Relaxed crystal structures

LiGaO2 (Cmc21), no spin, relaxed in r2SCAN:
{"group": "Cmc2_1", "cell": {"a": 2.877, "b": 5.088, "c": 9.85}, "sites": [["Li", "4a", 0, 0.244, 0], ["Ga", "4a", 0, 0.1093, 0.2591], ["O", "4a", 0, 0.2182, 0.6519], ["O", "4a", 0, 0.446, 0.3714]]}

LaCrN2 (P4/nmm), relaxed in r2SCAN:
{"group": "P4/nmm", "origin": 2, "cell": {"a": 3.809, "c": 7.491}, "sites": [["La", "2c", 0.25, 0.25, 0.8283], ["Cr", "2c", 0.25, 0.25, 0.4138], ["N", "2c", 0.25, 0.25, 0.1527], ["N", "2b", 0.75, 0.25, 0.5]]}

CsCrO2 (Pnma), relaxed in r2SCAN:
{"group": "Pnma", "cell": {"a": 6.011, "b": 6.075, "c": 8.229}, "sites": [["Cs", "4c", 0.073, 0.25, 0.3769], ["Cr", "4c", 0.0459, 0.25, 0.8718], ["O", "4a", 0, 0, 0], ["O", "4c", 0.3399, 0.25, 0.7974]]}

Li2CrMoO4 (Pmc21), relaxed in r2SCAN:
{"group": "Pmc2_1", "cell": {"a": 2.827, "b": 4.949, "c": 10.301}, "sites": [["Li", "2a", 0, 0.1759, 0.0251], ["Li", "2b", 0.5, 0.7003, 0], ["Cr", "2a", 0, 0.1039, 0.2732], ["Mo", "2b", 0.5, 0.6595, 0.2661], ["O", "2a", 0, 0.1814, 0.6355], ["O", "2b", 0.5, 0.7095, 0.6684], ["O", "2a", 0, 0.4579, 0.3832], ["O", "2b", 0.5, 0.9759, 0.3958]]}
